Relaxed structures from a DFT study of the reaction Si3H8(g) → Si2H5* + SiH3* (dissociative adsorption) at neighbouring atoms of two dimers in one row (bare Ge and bare Ge) on otherwise H-covered Si(001)-2×1

They can include metastable forms and reference structures, such as a clean host or a free molecule. Learned potentials proposed many of the starting structures, and made any amorphous part.

A slab (Ge2H54Si113), relaxed in r2SCAN+rVV10 with the first 64 atoms held:
169
Lattice="15.3748 0 0 0 15.3748 0 0 0 27.5" pbc="T T F"
H 1.922 0.789 6
H 5.766 0.789 6
H 9.609 0.789 6
H 13.453 0.789 6
H 1.922 3.055 6
H 5.766 3.055 6
H 9.609 3.055 6
H 13.453 3.055 6
H 1.922 4.633 6
H 5.766 4.633 6
H 9.609 4.633 6
H 13.453 4.633 6
H 1.922 6.899 6
H 5.766 6.899 6
H 9.609 6.899 6
H 13.453 6.899 6
H 1.922 8.476 6
H 5.766 8.476 6
H 9.609 8.476 6
H 13.453 8.476 6
H 1.922 10.742 6
H 5.766 10.742 6
H 9.609 10.742 6
H 13.453 10.742 6
H 1.922 12.32 6
H 5.766 12.32 6
H 9.609 12.32 6
H 13.453 12.32 6
H 1.922 14.586 6
H 5.766 14.586 6
H 9.609 14.586 6
H 13.453 14.586 6
Si 1.922 1.922 6.968
Si 5.766 1.922 6.968
Si 9.609 1.922 6.968
Si 13.453 1.922 6.968
Si 1.922 5.766 6.968
Si 5.766 5.766 6.968
Si 9.609 5.766 6.968
Si 13.453 5.766 6.968
Si 1.922 9.609 6.968
Si 5.766 9.609 6.968
Si 9.609 9.609 6.968
Si 13.453 9.609 6.968
Si 1.922 13.453 6.968
Si 5.766 13.453 6.968
Si 9.609 13.453 6.968
Si 13.453 13.453 6.968
Si 0 1.922 8.327
Si 3.844 1.922 8.327
Si 7.687 1.922 8.327
Si 11.531 1.922 8.327
Si 0 5.766 8.327
Si 3.844 5.766 8.327
Si 7.687 5.766 8.327
Si 11.531 5.766 8.327
Si 0 9.609 8.327
Si 3.844 9.609 8.327
Si 7.687 9.609 8.327
Si 11.531 9.609 8.327
Si 0 13.453 8.327
Si 3.844 13.453 8.327
Si 7.687 13.453 8.327
Si 11.531 13.453 8.327
Si 3.882 -0.001 9.688
Si 7.657 0 9.688
Si 11.561 0 9.686
Si 15.34 -0.001 9.685
Si 3.869 3.842 9.679
Si 7.651 3.845 9.683
Si 11.562 3.845 9.683
Si 15.341 3.843 9.682
Si 3.878 7.687 9.684
Si 7.658 7.687 9.685
Si 11.567 7.686 9.682
Si 15.344 7.687 9.684
Si 3.876 11.534 9.681
Si 7.654 11.531 9.687
Si 11.565 11.533 9.683
Si 15.343 11.532 9.684
Si 1.919 3.841 10.959
Si 9.605 3.835 10.958
Si 1.924 7.688 10.96
Si 9.614 7.699 10.958
Si 1.923 11.533 10.957
Si 9.612 11.548 10.958
Si 1.923 15.371 10.956
Si 9.609 15.362 10.966
Si 5.756 3.831 11.116
Si 13.453 3.836 11.121
Si 5.769 7.696 11.126
Si 13.455 7.693 11.124
Si 5.759 11.546 11.122
Si 13.455 11.54 11.123
Si 5.77 15.364 11.134
Si 13.451 15.368 11.126
Si 1.919 1.917 12.272
Si 9.607 1.916 12.275
Si 1.919 5.764 12.274
Si 9.618 5.77 12.269
Si 1.927 9.611 12.274
Si 9.628 9.622 12.275
Si 9.591 13.449 12.301
Si 1.924 13.452 12.278
Si 5.764 1.918 12.527
Si 13.449 1.916 12.525
Si 5.734 5.757 12.505
Si 13.461 5.761 12.512
Si 5.769 9.623 12.517
Si 13.458 9.62 12.52
Si 13.438 13.453 12.537
Si 5.797 13.45 12.552
Si 7.757 5.685 13.737
Si 7.794 9.824 13.738
Si 0.105 1.915 13.765
Si 3.732 1.915 13.765
Si 7.794 1.9 13.769
Si 11.42 1.907 13.769
Si 0.106 5.762 13.764
Si 3.726 5.758 13.778
Si 11.439 5.751 13.761
Si 0.11 9.617 13.762
Si 3.742 9.617 13.768
Si 11.441 9.671 13.773
Si 7.812 13.375 13.823
Si 11.408 13.43 13.783
Si 0.105 13.451 13.764
Si 3.745 13.451 13.763
Ge 8.475 7.755 14.66
Si 10.906 7.708 14.944
Si 0.708 3.838 14.983
Si 3.114 3.831 14.987
Si 8.419 3.813 14.993
Si 10.824 3.835 14.988
Si 0.706 7.69 14.976
Si 3.112 7.692 14.975
Si 0.72 11.534 14.989
Si 3.129 11.536 14.99
Si 10.753 11.541 15.032
Si 8.389 15.346 14.979
Si 0.717 15.369 14.986
Si 3.126 15.367 14.985
Si 10.8 15.362 14.987
Ge 8.266 11.542 15.397
H 5.985 9.052 16.278
H 0.182 -0.001 16.38
H 3.66 0.002 16.38
H 7.87 0.014 16.38
H 11.337 0.008 16.381
H 0.174 3.842 16.378
H 3.636 3.823 16.386
H 7.877 3.851 16.385
H 11.346 3.851 16.387
H 0.181 7.687 16.374
H 3.617 7.688 16.384
H 11.249 7.688 16.397
H 0.183 11.527 16.382
H 3.668 11.528 16.383
H 11.46 11.527 16.352
H 8.059 7.812 16.472
H 5.547 5.548 16.812
Si 6.847 8.373 17.277
Si 5.895 6.363 18.001
H 9.226 10.106 18.458
H 6.886 5.637 18.833
H 4.676 6.637 18.801
Si 7.825 9.824 18.84
H 7.019 11.064 18.902
H 7.813 9.149 20.166

A slab (Ge2H54Si113), relaxed in r2SCAN+rVV10 with the first 64 atoms held:
169
Lattice="15.3748 0 0 0 15.3748 0 0 0 27.5" pbc="T T F"
H 1.922 0.789 6
H 5.766 0.789 6
H 9.609 0.789 6
H 13.453 0.789 6
H 1.922 3.055 6
H 5.766 3.055 6
H 9.609 3.055 6
H 13.453 3.055 6
H 1.922 4.633 6
H 5.766 4.633 6
H 9.609 4.633 6
H 13.453 4.633 6
H 1.922 6.899 6
H 5.766 6.899 6
H 9.609 6.899 6
H 13.453 6.899 6
H 1.922 8.476 6
H 5.766 8.476 6
H 9.609 8.476 6
H 13.453 8.476 6
H 1.922 10.742 6
H 5.766 10.742 6
H 9.609 10.742 6
H 13.453 10.742 6
H 1.922 12.32 6
H 5.766 12.32 6
H 9.609 12.32 6
H 13.453 12.32 6
H 1.922 14.586 6
H 5.766 14.586 6
H 9.609 14.586 6
H 13.453 14.586 6
Si 1.922 1.922 6.968
Si 5.766 1.922 6.968
Si 9.609 1.922 6.968
Si 13.453 1.922 6.968
Si 1.922 5.766 6.968
Si 5.766 5.766 6.968
Si 9.609 5.766 6.968
Si 13.453 5.766 6.968
Si 1.922 9.609 6.968
Si 5.766 9.609 6.968
Si 9.609 9.609 6.968
Si 13.453 9.609 6.968
Si 1.922 13.453 6.968
Si 5.766 13.453 6.968
Si 9.609 13.453 6.968
Si 13.453 13.453 6.968
Si 0 1.922 8.327
Si 3.844 1.922 8.327
Si 7.687 1.922 8.327
Si 11.531 1.922 8.327
Si 0 5.766 8.327
Si 3.844 5.766 8.327
Si 7.687 5.766 8.327
Si 11.531 5.766 8.327
Si 0 9.609 8.327
Si 3.844 9.609 8.327
Si 7.687 9.609 8.327
Si 11.531 9.609 8.327
Si 0 13.453 8.327
Si 3.844 13.453 8.327
Si 7.687 13.453 8.327
Si 11.531 13.453 8.327
Si 3.881 -0.001 9.687
Si 7.657 0 9.687
Si 11.561 0 9.686
Si 15.34 0 9.684
Si 3.871 3.842 9.678
Si 7.653 3.844 9.681
Si 11.568 3.843 9.679
Si 15.343 3.843 9.681
Si 3.878 7.688 9.685
Si 7.658 7.688 9.686
Si 11.567 7.687 9.683
Si 15.344 7.688 9.684
Si 3.874 11.534 9.681
Si 7.652 11.53 9.688
Si 11.558 11.53 9.688
Si 15.34 11.532 9.684
Si 9.612 3.827 10.949
Si 1.922 0 10.955
Si 1.921 3.843 10.959
Si 1.924 7.692 10.961
Si 9.614 7.697 10.961
Si 1.921 11.534 10.958
Si 9.604 11.538 10.969
Si 9.609 15.357 10.965
Si 5.757 3.832 11.114
Si 13.456 3.836 11.121
Si 5.769 7.7 11.127
Si 13.454 7.692 11.125
Si 5.756 11.547 11.124
Si 13.452 11.539 11.124
Si 5.77 15.364 11.133
Si 13.45 15.37 11.125
Si 1.921 1.921 12.274
Si 9.61 1.912 12.271
Si 1.922 5.767 12.272
Si 9.63 5.759 12.254
Si 1.925 9.614 12.278
Si 9.615 9.611 12.297
Si 9.587 13.446 12.303
Si 1.92 13.456 12.274
Si 5.764 1.919 12.524
Si 13.451 1.918 12.527
Si 5.739 5.76 12.5
Si 13.466 5.76 12.513
Si 5.764 9.627 12.523
Si 13.453 9.619 12.522
Si 13.434 13.455 12.535
Si 5.796 13.452 12.552
Si 7.773 5.685 13.712
Si 0.108 1.92 13.767
Si 3.735 1.919 13.767
Si 7.796 1.901 13.762
Si 11.42 1.906 13.768
Si 11.442 5.747 13.758
Si 0.111 5.764 13.767
Si 3.73 5.764 13.772
Si 0.106 9.617 13.763
Si 3.739 9.624 13.777
Si 11.44 9.67 13.782
Si 7.774 9.831 13.77
Si 7.81 13.375 13.827
Si 11.406 13.428 13.782
Si 0.1 13.456 13.76
Si 3.741 13.457 13.757
Ge 8.476 7.75 14.654
Si 10.905 7.702 14.944
Si 0.716 3.842 14.987
Si 3.125 3.84 14.987
Si 8.417 3.816 14.982
Si 10.823 3.833 14.987
Si 0.71 7.693 14.979
Si 3.117 7.693 14.979
Si 0.709 11.539 14.984
Si 3.115 11.548 14.986
Si 10.75 11.543 15.037
Si 8.388 15.35 14.977
Si 0.717 15.372 14.985
Si 3.125 15.371 14.985
Si 10.799 15.361 14.986
Ge 8.262 11.554 15.419
H 0.182 0.001 16.379
H 3.659 0 16.379
H 7.869 0.023 16.378
H 11.336 0.008 16.38
H 0.182 3.846 16.381
H 3.662 3.847 16.382
H 11.35 3.845 16.385
H 7.851 3.852 16.366
H 0.184 7.688 16.377
H 3.63 7.675 16.385
H 11.245 7.673 16.398
H 8.008 7.924 16.448
H 0.174 11.534 16.378
H 11.461 11.533 16.354
H 3.634 11.564 16.386
H 6.144 6.389 16.492
H 5.265 9.863 17.088
Si 6.972 7.242 17.385
H 9.452 5.404 18.029
Si 5.788 9.075 18.227
Si 8.331 5.978 18.813
H 4.67 8.571 19.064
H 6.709 9.89 19.055
H 7.529 4.893 19.428
H 8.868 6.868 19.87

A slab (Ge2H54Si113), relaxed in r2SCAN+rVV10 with the first 64 atoms held:
169
Lattice="15.3748 0 0 0 15.3748 0 0 0 27.5" pbc="T T F"
H 1.922 0.789 6
H 5.766 0.789 6
H 9.609 0.789 6
H 13.453 0.789 6
H 1.922 3.055 6
H 5.766 3.055 6
H 9.609 3.055 6
H 13.453 3.055 6
H 1.922 4.633 6
H 5.766 4.633 6
H 9.609 4.633 6
H 13.453 4.633 6
H 1.922 6.899 6
H 5.766 6.899 6
H 9.609 6.899 6
H 13.453 6.899 6
H 1.922 8.476 6
H 5.766 8.476 6
H 9.609 8.476 6
H 13.453 8.476 6
H 1.922 10.742 6
H 5.766 10.742 6
H 9.609 10.742 6
H 13.453 10.742 6
H 1.922 12.32 6
H 5.766 12.32 6
H 9.609 12.32 6
H 13.453 12.32 6
H 1.922 14.586 6
H 5.766 14.586 6
H 9.609 14.586 6
H 13.453 14.586 6
Si 1.922 1.922 6.968
Si 5.766 1.922 6.968
Si 9.609 1.922 6.968
Si 13.453 1.922 6.968
Si 1.922 5.766 6.968
Si 5.766 5.766 6.968
Si 9.609 5.766 6.968
Si 13.453 5.766 6.968
Si 1.922 9.609 6.968
Si 5.766 9.609 6.968
Si 9.609 9.609 6.968
Si 13.453 9.609 6.968
Si 1.922 13.453 6.968
Si 5.766 13.453 6.968
Si 9.609 13.453 6.968
Si 13.453 13.453 6.968
Si 0 1.922 8.327
Si 3.844 1.922 8.327
Si 7.687 1.922 8.327
Si 11.531 1.922 8.327
Si 0 5.766 8.327
Si 3.844 5.766 8.327
Si 7.687 5.766 8.327
Si 11.531 5.766 8.327
Si 0 9.609 8.327
Si 3.844 9.609 8.327
Si 7.687 9.609 8.327
Si 11.531 9.609 8.327
Si 0 13.453 8.327
Si 3.844 13.453 8.327
Si 7.687 13.453 8.327
Si 11.531 13.453 8.327
Si 3.882 -0.001 9.687
Si 7.656 0 9.688
Si 11.561 0 9.685
Si 15.341 0 9.684
Si 3.87 3.842 9.678
Si 7.652 3.844 9.682
Si 11.566 3.845 9.682
Si 15.343 3.843 9.681
Si 3.879 7.688 9.685
Si 7.658 7.687 9.686
Si 11.567 7.687 9.683
Si 15.345 7.687 9.683
Si 3.874 11.534 9.681
Si 7.653 11.53 9.688
Si 11.558 11.529 9.69
Si 15.34 11.533 9.683
Si 1.921 3.842 10.959
Si 9.608 3.831 10.953
Si 1.924 7.689 10.959
Si 9.614 7.699 10.961
Si 1.92 11.536 10.955
Si 9.603 11.54 10.971
Si 1.923 15.372 10.955
Si 9.61 15.36 10.964
Si 5.757 3.832 11.115
Si 13.456 3.837 11.121
Si 5.77 7.697 11.128
Si 13.456 7.694 11.123
Si 5.757 11.549 11.122
Si 13.453 11.539 11.124
Si 5.771 15.365 11.135
Si 13.452 15.368 11.123
Si 1.92 1.918 12.271
Si 9.61 1.914 12.273
Si 1.922 5.765 12.275
Si 9.626 5.766 12.261
Si 1.922 9.614 12.27
Si 9.619 9.61 12.3
Si 9.59 13.45 12.301
Si 1.924 13.453 12.277
Si 5.766 1.92 12.528
Si 13.451 1.915 12.521
Si 5.736 5.756 12.505
Si 13.467 5.764 12.511
Si 5.765 9.627 12.517
Si 13.457 9.619 12.523
Si 13.438 13.454 12.535
Si 5.797 13.453 12.552
Si 7.765 5.688 13.725
Si 0.105 1.915 13.761
Si 3.732 1.917 13.766
Si 7.798 1.904 13.768
Si 11.424 1.905 13.764
Si 0.11 5.767 13.767
Si 3.727 5.761 13.78
Si 11.446 5.753 13.756
Si 0.111 9.617 13.764
Si 3.737 9.624 13.759
Si 11.444 9.67 13.783
Si 7.773 9.832 13.77
Si 7.813 13.381 13.823
Si 11.409 13.43 13.78
Si 0.104 13.452 13.763
Si 3.744 13.453 13.762
Ge 8.472 7.755 14.656
Si 10.901 7.705 14.943
Si 0.703 3.838 14.98
Si 3.108 3.832 14.987
Si 8.434 3.819 14.984
Si 10.837 3.835 14.98
Si 0.717 7.694 14.981
Si 3.126 7.702 14.974
Si 0.718 11.536 14.987
Si 3.126 11.538 14.988
Si 10.756 11.545 15.034
Si 0.717 15.371 14.985
Si 3.125 15.369 14.985
Si 8.392 15.351 14.979
Si 10.802 15.362 14.986
Ge 8.267 11.56 15.41
H 5.589 5.592 16.321
H 0.181 0.002 16.378
H 3.658 0.003 16.38
H 7.874 0.021 16.381
H 11.341 0.009 16.378
H 0.165 3.838 16.374
H 3.623 3.818 16.389
H 11.361 3.849 16.378
H 7.901 3.861 16.379
H 0.191 7.691 16.379
H 3.657 7.718 16.372
H 11.243 7.675 16.397
H 7.911 7.826 16.433
H 0.181 11.529 16.38
H 3.664 11.527 16.381
H 11.465 11.538 16.353
Si 5.852 5.892 17.75
Si 7.324 7.714 17.862
H 6.64 9.016 18.061
H 6.476 4.712 18.399
H 4.586 6.227 18.445
H 9.923 6.196 18.696
Si 9.205 7.392 19.205
H 10.094 8.576 19.168
H 8.758 7.138 20.598

A slab (Ge2H54Si113), relaxed in r2SCAN+rVV10 with the first 64 atoms held:
169
Lattice="15.3748 0 0 0 15.3748 0 0 0 27.5" pbc="T T F"
H 1.922 0.789 6
H 5.766 0.789 6
H 9.609 0.789 6
H 13.453 0.789 6
H 1.922 3.055 6
H 5.766 3.055 6
H 9.609 3.055 6
H 13.453 3.055 6
H 1.922 4.633 6
H 5.766 4.633 6
H 9.609 4.633 6
H 13.453 4.633 6
H 1.922 6.899 6
H 5.766 6.899 6
H 9.609 6.899 6
H 13.453 6.899 6
H 1.922 8.476 6
H 5.766 8.476 6
H 9.609 8.476 6
H 13.453 8.476 6
H 1.922 10.742 6
H 5.766 10.742 6
H 9.609 10.742 6
H 13.453 10.742 6
H 1.922 12.32 6
H 5.766 12.32 6
H 9.609 12.32 6
H 13.453 12.32 6
H 1.922 14.586 6
H 5.766 14.586 6
H 9.609 14.586 6
H 13.453 14.586 6
Si 1.922 1.922 6.968
Si 5.766 1.922 6.968
Si 9.609 1.922 6.968
Si 13.453 1.922 6.968
Si 1.922 5.766 6.968
Si 5.766 5.766 6.968
Si 9.609 5.766 6.968
Si 13.453 5.766 6.968
Si 1.922 9.609 6.968
Si 5.766 9.609 6.968
Si 9.609 9.609 6.968
Si 13.453 9.609 6.968
Si 1.922 13.453 6.968
Si 5.766 13.453 6.968
Si 9.609 13.453 6.968
Si 13.453 13.453 6.968
Si 0 1.922 8.327
Si 3.844 1.922 8.327
Si 7.687 1.922 8.327
Si 11.531 1.922 8.327
Si 0 5.766 8.327
Si 3.844 5.766 8.327
Si 7.687 5.766 8.327
Si 11.531 5.766 8.327
Si 0 9.609 8.327
Si 3.844 9.609 8.327
Si 7.687 9.609 8.327
Si 11.531 9.609 8.327
Si 0 13.453 8.327
Si 3.844 13.453 8.327
Si 7.687 13.453 8.327
Si 11.531 13.453 8.327
Si 3.874 0.001 9.681
Si 7.654 0 9.683
Si 11.567 0 9.681
Si 15.344 0.001 9.681
Si 3.874 3.843 9.682
Si 7.654 3.844 9.684
Si 11.566 3.844 9.681
Si 15.344 3.843 9.682
Si 3.875 7.687 9.684
Si 7.657 7.689 9.688
Si 11.562 7.689 9.688
Si 15.343 7.687 9.683
Si 3.876 11.531 9.684
Si 7.656 11.529 9.689
Si 11.561 11.53 9.688
Si 15.343 11.531 9.683
Si 1.921 0.001 10.957
Si 9.611 0.001 10.953
Si 1.922 3.843 10.958
Si 9.611 3.843 10.955
Si 1.922 7.687 10.959
Si 9.608 7.692 10.972
Si 1.922 11.531 10.959
Si 9.607 11.527 10.973
Si 5.762 0.004 11.12
Si 13.457 0.003 11.12
Si 5.762 3.84 11.121
Si 13.456 3.84 11.12
Si 5.764 7.685 11.126
Si 13.455 7.686 11.124
Si 5.764 11.532 11.126
Si 13.455 11.534 11.123
Si 1.922 1.922 12.275
Si 9.611 1.922 12.269
Si 1.92 5.765 12.274
Si 9.614 5.766 12.277
Si 1.923 9.609 12.275
Si 9.626 9.609 12.312
Si 1.92 13.454 12.272
Si 9.615 13.453 12.276
Si 5.763 1.922 12.526
Si 13.454 1.922 12.525
Si 5.755 5.761 12.523
Si 13.458 5.759 12.519
Si 5.748 9.607 12.526
Si 13.464 9.61 12.521
Si 5.756 13.459 12.519
Si 13.459 13.459 12.519
Si 0.109 1.922 13.767
Si 3.734 1.922 13.769
Si 7.797 1.921 13.759
Si 11.423 1.922 13.763
Si 7.783 5.725 13.753
Si 0.106 5.762 13.765
Si 3.73 5.764 13.77
Si 11.434 5.757 13.762
Si 0.11 9.61 13.767
Si 3.727 9.607 13.778
Si 7.767 9.607 13.769
Si 11.457 9.611 13.787
Si 0.109 13.455 13.766
Si 3.731 13.457 13.765
Si 7.783 13.494 13.75
Si 11.434 13.462 13.762
Si 0.717 0.001 14.988
Si 3.124 0.001 14.989
Si 8.406 0.014 14.985
Si 10.814 0.003 14.985
Si 0.716 3.843 14.988
Si 3.124 3.842 14.99
Si 8.406 3.828 14.984
Si 10.813 3.841 14.985
Si 0.706 7.685 14.984
Si 3.111 7.683 14.989
Ge 8.419 7.67 14.987
Si 10.873 7.678 14.989
Si 0.713 11.533 14.987
Si 3.12 11.537 14.983
Ge 8.414 11.548 14.981
Si 10.868 11.543 14.988
H 5.837 9.603 16.077
H 0.18 0 16.381
H 7.863 0.009 16.375
H 11.349 0.004 16.38
H 0.179 3.843 16.381
H 3.659 3.844 16.384
H 7.864 3.832 16.375
H 11.348 3.841 16.379
H 0.171 7.685 16.378
H 3.628 7.674 16.389
H 11.4 7.662 16.385
H 0.18 11.533 16.382
H 3.653 11.554 16.377
H 11.389 11.561 16.386
H 3.662 15.372 16.382
H 9.338 9.613 17.22
Si 6.136 9.201 17.48
H 6.063 7.717 17.572
Si 8.251 9.915 18.189
H 3.155 9.715 18.531
H 8.258 11.369 18.493
Si 4.531 10.13 18.91
H 4.615 11.612 18.869
H 8.548 9.181 19.449
H 4.798 9.682 20.302
